Relaxed surfaces of CsTi2W8N40Si20 (Pm)

Miller indices refer to the conventional cell with roughly a = 7.7 Å, b = 13.0 Å, c = 10.1 Å, beta = 109.1°. A slab's termination, or an adsorbate's site, needn't be the most stable one. Unless it was free, the lattice is the bulk crystal's, which may come from another functional.

A (010) slab (2 Cs, 80 N, 40 Si, 4 Ti and 16 W atoms), relaxed in r2SCAN:
142
Lattice="10.047 0 0 -5.0092 14.5096 0 0 0 29.3652" pbc="T T F"
Cs 9.99 0.064 8.46
N 3.343 0.003 11.201
N 8.383 0 11.214
N 0.832 1.44 11.2
N 5.869 1.445 11.215
N 3.353 2.898 11.201
N 8.378 2.889 11.206
N 0.842 4.346 11.2
N 5.866 4.351 11.198
N -1.665 5.8 11.199
N 3.353 5.806 11.209
N 0.847 7.255 11.209
N 5.873 7.257 11.192
N -1.658 8.704 11.209
N 3.36 8.709 11.199
N 0.847 10.158 11.2
N 5.875 10.162 11.2
N -1.667 11.614 11.197
N 3.365 11.617 11.208
N -4.184 13.072 11.21
N 0.853 13.063 11.203
Si 4.194 1.451 11.711
Si 1.679 2.903 11.711
Si 6.701 2.902 11.732
Si -0.835 4.349 11.699
Si 4.191 4.358 11.699
Si 1.677 5.809 11.722
Si 6.706 5.805 11.694
Si -0.82 7.252 11.724
Si 4.196 7.259 11.713
Si 1.685 8.703 11.742
Si 6.715 8.703 11.696
Si -0.824 10.155 11.72
Si 4.196 10.15 11.703
Si -3.335 11.607 11.712
Si 1.681 11.601 11.702
Si -0.823 13.058 11.707
Si 1.69 14.507 11.749
Si 1.682 0.003 11.768
Si 9.206 1.456 11.8
Si 4.19 13.055 11.779
N 4.2 1.449 13.439
N 1.677 2.887 13.435
N 6.688 2.914 13.45
N -0.846 4.33 13.43
N 4.187 4.357 13.43
N 1.648 5.792 13.448
N 6.706 5.805 13.427
N 4.222 7.256 13.435
N 6.72 8.708 13.428
N -0.844 10.178 13.441
N 4.201 10.157 13.432
N -3.346 11.623 13.438
N 1.676 11.596 13.432
N -0.825 13.065 13.436
N 1.694 0.001 13.469
N 9.217 1.442 13.489
N -0.82 7.223 13.452
N 1.688 8.707 13.452
N 4.173 13.059 13.484
N 1.705 14.481 13.469
Ti 0.043 0.016 14.712
W 2.538 1.448 14.693
Ti 7.534 1.503 14.698
W 0.001 2.896 14.691
W 5.017 2.92 14.685
W 2.5 4.345 14.673
W 7.53 4.353 14.683
W -0.022 5.757 14.67
W 5.039 5.803 14.672
W -2.494 7.248 14.676
Ti 2.561 7.27 14.654
W 5.057 8.703 14.672
Ti 0.006 8.758 14.667
W -2.511 10.174 14.68
W 2.519 10.151 14.674
W 0.002 11.608 14.683
W 5.019 11.6 14.692
W 2.497 13.011 14.695
W -2.489 13.058 14.693
W 0.025 14.503 14.689
N 1.704 0.001 15.93
N 4.201 1.453 15.937
N 9.216 1.452 15.913
N 1.682 2.902 15.933
N 6.684 2.923 15.924
N -0.843 4.341 15.933
N 4.182 4.369 15.927
N 1.654 5.804 15.881
N 6.703 5.81 15.929
N -0.813 7.226 15.896
N 4.213 7.256 15.897
N 1.689 8.697 15.877
N 6.719 8.704 15.926
N 4.196 10.142 15.93
N -0.84 10.169 15.915
N -3.342 11.611 15.935
N 1.672 11.585 15.935
N 4.167 13.047 15.917
N -0.822 13.06 15.938
N 1.699 14.478 15.913
Si 9.213 1.449 17.623
Si 6.704 2.9 17.645
Si 1.671 5.8 17.586
Si -0.829 7.252 17.617
Si 4.201 7.258 17.597
Si 1.678 8.711 17.565
Si -0.827 10.157 17.633
Si 4.196 13.063 17.643
Si 1.698 14.506 17.642
Si 1.677 0.004 17.653
Si 4.196 1.448 17.669
Si 1.677 2.895 17.662
Si -0.838 4.346 17.663
Si 4.193 4.352 17.654
Si 6.705 5.803 17.658
Si 6.713 8.706 17.654
Si 4.198 10.158 17.654
Si -3.337 11.613 17.667
Si 1.684 11.603 17.667
Si -0.822 13.06 17.672
N -1.659 8.699 18.15
N 3.354 0.002 18.173
N 8.375 0 18.156
N 5.87 1.449 18.156
N 0.842 1.454 18.166
N 3.356 2.907 18.165
N 8.375 2.903 18.165
N 0.846 4.362 18.158
N 5.862 4.359 18.168
N -1.666 5.808 18.162
N 3.345 5.818 18.155
N 0.855 7.255 18.151
N 5.862 7.258 18.165
N 3.351 8.695 18.166
N 0.85 10.143 18.16
N 5.872 10.153 18.164
N -1.662 11.605 18.168
N 3.361 11.601 18.165
N -4.176 13.061 18.156
N 0.854 13.055 18.166
Cs 2.462 7.318 20.905

A (010) slab with O added as an adsorbate (2 Cs, 80 N, 1 O, 40 Si, 4 Ti and 16 W atoms), relaxed in r2SCAN with the first 81 atoms held:
143
Lattice="10.047 0 0 -5.0092 14.5096 0 0 0 29.3652" pbc="T T F"
Cs 9.987 0.063 7.21
N 0.832 1.44 9.95
N 5.866 4.351 9.948
N -1.665 5.8 9.949
N 5.873 7.257 9.942
N 3.36 8.709 9.949
N -1.666 11.614 9.947
N 3.343 0.003 9.951
N 8.383 0 9.964
N 5.869 1.445 9.965
N 3.353 2.898 9.951
N 8.378 2.889 9.956
N 0.842 4.346 9.95
N 3.353 5.806 9.959
N 0.847 7.255 9.959
N -1.658 8.704 9.959
N 0.847 10.158 9.95
N 5.875 10.162 9.95
N 3.365 11.617 9.958
N -4.184 13.072 9.96
N 0.853 13.063 9.953
Si -0.835 4.349 10.449
Si 4.191 4.358 10.449
Si 6.706 5.805 10.443
Si 6.715 8.703 10.446
Si 1.682 0.004 10.518
Si 4.194 1.451 10.461
Si 1.679 2.903 10.461
Si 6.701 2.902 10.482
Si 1.677 5.809 10.472
Si -0.82 7.252 10.474
Si 4.196 7.259 10.463
Si 1.685 8.703 10.492
Si -0.824 10.155 10.47
Si 4.196 10.15 10.453
Si -3.335 11.607 10.462
Si 1.681 11.601 10.452
Si -0.823 13.058 10.457
Si 4.19 13.055 10.529
Si 1.69 14.507 10.499
Si 9.206 1.456 10.55
N 1.694 0.001 12.219
N 4.2 1.449 12.189
N 9.217 1.442 12.239
N 1.677 2.887 12.185
N 6.688 2.914 12.2
N -0.846 4.33 12.18
N 4.187 4.357 12.18
N 1.649 5.792 12.198
N 6.706 5.805 12.177
N -0.82 7.223 12.202
N 4.223 7.256 12.185
N 1.688 8.707 12.202
N 6.72 8.708 12.178
N -0.844 10.178 12.191
N 4.201 10.157 12.182
N -3.346 11.624 12.188
N 1.676 11.596 12.182
N -0.825 13.065 12.186
N 4.173 13.059 12.234
N 1.706 14.481 12.219
W 2.539 1.448 13.443
Ti 7.534 1.503 13.448
W 0.001 2.896 13.441
W 5.017 2.92 13.435
W 2.5 4.345 13.423
W 7.53 4.353 13.433
W -0.022 5.757 13.42
W 5.039 5.803 13.422
W -2.494 7.248 13.426
Ti 2.561 7.27 13.404
W 5.057 8.703 13.422
Ti 0.006 8.758 13.417
W -2.511 10.174 13.43
W 2.519 10.151 13.424
W 0.002 11.608 13.433
W 5.019 11.6 13.442
W 2.497 13.011 13.445
W -2.489 13.058 13.443
W 0.025 14.503 13.439
Ti 0.043 0.016 13.462
N -0.831 4.327 14.55
N 1.663 5.807 14.631
N -0.825 7.227 14.645
N 4.22 7.256 14.643
N 1.689 8.703 14.628
N 1.705 0.009 14.677
N 4.201 1.451 14.678
N 9.214 1.454 14.661
N 1.686 2.898 14.676
N 6.695 2.925 14.674
N 4.179 4.36 14.667
N 6.708 5.811 14.674
N 6.718 8.702 14.667
N 4.193 10.149 14.673
N -0.846 10.175 14.657
N -3.341 11.611 14.681
N 1.675 11.585 14.681
N -0.821 13.062 14.684
N 4.172 13.054 14.659
N 1.7 14.48 14.657
Si 1.675 0.015 16.409
Si 6.712 0.007 16.398
Si 4.201 1.458 16.421
Si 9.208 1.498 16.394
Si 1.652 2.924 16.414
Si 6.743 2.922 16.413
Si 4.196 4.359 16.405
Si 1.65 5.787 16.359
Si 6.74 5.79 16.425
Si -0.83 7.209 16.39
Si 4.196 7.252 16.375
Si 1.681 8.693 16.351
Si 6.716 8.695 16.412
Si -0.826 10.145 16.389
Si 4.195 10.149 16.414
Si -3.337 11.611 16.422
Si 1.685 11.599 16.424
Si -0.82 13.06 16.426
Si 4.196 13.072 16.395
N 3.356 0.007 16.913
N 8.381 0.011 16.888
N 0.842 1.464 16.911
N 5.874 1.457 16.887
N 3.352 2.909 16.902
N 5.865 4.358 16.905
N 3.345 5.806 16.881
N 0.847 7.245 16.88
N 5.868 7.25 16.886
N -1.657 8.693 16.876
N 3.356 8.698 16.886
N 0.848 10.145 16.89
N 5.874 10.153 16.897
N -1.66 11.605 16.904
N 3.364 11.608 16.898
N -4.173 13.066 16.895
N 0.857 13.06 16.904
N 8.375 2.904 16.971
N 0.87 4.36 16.956
N -1.671 5.808 16.961
Si -0.833 4.356 17.623
O -0.713 4.377 19.174
Cs 1.763 4.643 20.097
